Relaxed surfaces of Nb2MoS2O14 (P-1)

Miller indices refer to the conventional cell with roughly a = 5.2 Å, b = 8.9 Å, c = 11.1 Å, alpha = 97.7°, beta = 103.4°, gamma = 90.0°. A slab's termination, or an adsorbate's site, needn't be the most stable one. Unless it was free, the lattice is the bulk crystal's, which may come from another functional.

A (001) slab (2 Mo, 4 Nb, 28 O and 4 S atoms), relaxed in r2SCAN+rVV10:
38
Lattice="5.2117 0 0 -0.0288 8.9077 0 0 0 25.5823" pbc="T T F"
O 5.065 6.094 7.414
O 2.715 1.668 7.453
S 5.057 6.096 8.824
S 2.709 1.642 8.862
O 2.247 0.313 9.412
O 1.705 2.652 9.425
O 4.754 4.726 9.393
O 1.243 6.432 9.372
O 4.124 7.062 9.442
O 4.009 1.953 9.502
Nb 0.199 3.198 10.609
Nb 2.325 7.558 10.599
O 1.124 4.318 11.634
O 0.973 8.007 11.644
O 0.481 1.652 11.698
O 3.732 3.526 11.723
O 2.975 6.13 11.695
O 3.598 8.775 11.68
Mo 4.919 0.332 12.781
Mo 2.85 4.629 12.802
O 1.434 0.642 13.948
O 4.038 1.435 13.859
O 2.077 3.309 13.884
O 4.143 5.093 13.902
O 1.556 5.862 13.938
O 4.766 7.738 13.887
Nb 2.358 1.762 14.974
Nb 0.204 6.311 14.983
O 3.761 3.008 16.08
O 3.617 6.806 16.14
O 3.016 0.235 16.189
O 0.853 2.308 16.157
O 0.311 4.648 16.171
O 1.286 7.436 16.21
S 5.06 3.319 16.72
S 2.684 7.772 16.759
O 5.054 3.292 18.129
O 2.676 7.775 18.168

A (001) slab (4 Mo, 8 Nb, 56 O and 8 S atoms), relaxed in r2SCAN+rVV10 with the first 40 atoms held:
76
Lattice="5.2117 0 0 -0.0288 8.9077 0 0 0 36.2233" pbc="T T F"
Mo 4.92 0.331 12.781
Mo 2.849 4.629 12.802
O 4.026 1.425 13.863
O 2.08 3.304 13.874
O 4.134 5.101 13.906
O 1.547 5.849 13.929
O 4.766 7.735 13.886
O 1.421 0.644 13.967
Nb 2.36 1.764 14.979
Nb 0.204 6.313 14.982
O 3.777 2.957 16.093
O 2.963 0.253 16.231
O 0.893 2.368 16.173
O 0.245 4.671 16.182
O 3.671 6.861 16.174
O 1.32 7.384 16.216
S 5.059 3.327 16.723
S 2.688 7.777 16.776
O 2.466 4.785 18.031
O 0.106 0.339 18.085
O 5.052 3.306 18.138
O 2.663 7.768 18.192
S 2.441 4.775 19.447
S 0.098 0.317 19.501
O 2.194 3.392 19.993
O 3.809 5.168 20.007
O 1.457 5.691 20.049
O 4.883 7.881 20.041
O 1.38 0.688 20.131
O 4.264 1.277 20.05
Nb 2.798 1.88 21.244
Nb 4.924 6.239 21.241
O 3.077 0.341 22.35
O 3.736 3 22.257
O 0.362 4.817 22.337
O 3.582 6.704 22.294
O 0.994 7.452 22.317
O 1.132 2.22 22.361
Mo 0.237 3.313 23.443
Mo 2.279 7.923 23.422
O 5.065 6.094 7.413
O 2.716 1.666 7.453
S 5.055 6.096 8.823
S 2.71 1.64 8.862
O 2.248 0.311 9.412
O 1.704 2.65 9.424
O 4.753 4.726 9.392
O 1.241 6.433 9.373
O 4.122 7.062 9.44
O 4.008 1.952 9.502
Nb 0.199 3.199 10.608
Nb 2.325 7.556 10.599
O 1.128 4.319 11.627
O 0.978 8.011 11.65
O 0.482 1.655 11.706
O 3.737 3.528 11.722
O 2.976 6.131 11.692
O 3.604 8.773 11.677
O 1.42 0.116 24.501
O 4.675 1.99 24.517
O 1.525 3.78 24.546
O 2.153 6.421 24.531
O 4.151 4.542 24.573
O 4.001 8.233 24.596
Nb 4.959 0.445 25.616
Nb 2.803 4.996 25.624
O 1.149 1.693 26.721
O 3.454 0.995 26.799
O 2.91 3.333 26.811
O 1.007 5.49 26.783
O 0.376 7.827 26.832
O 3.888 6.12 26.851
S 2.448 2.005 27.361
S 0.073 6.457 27.401
O 2.441 1.978 28.77
O 0.064 6.459 28.81
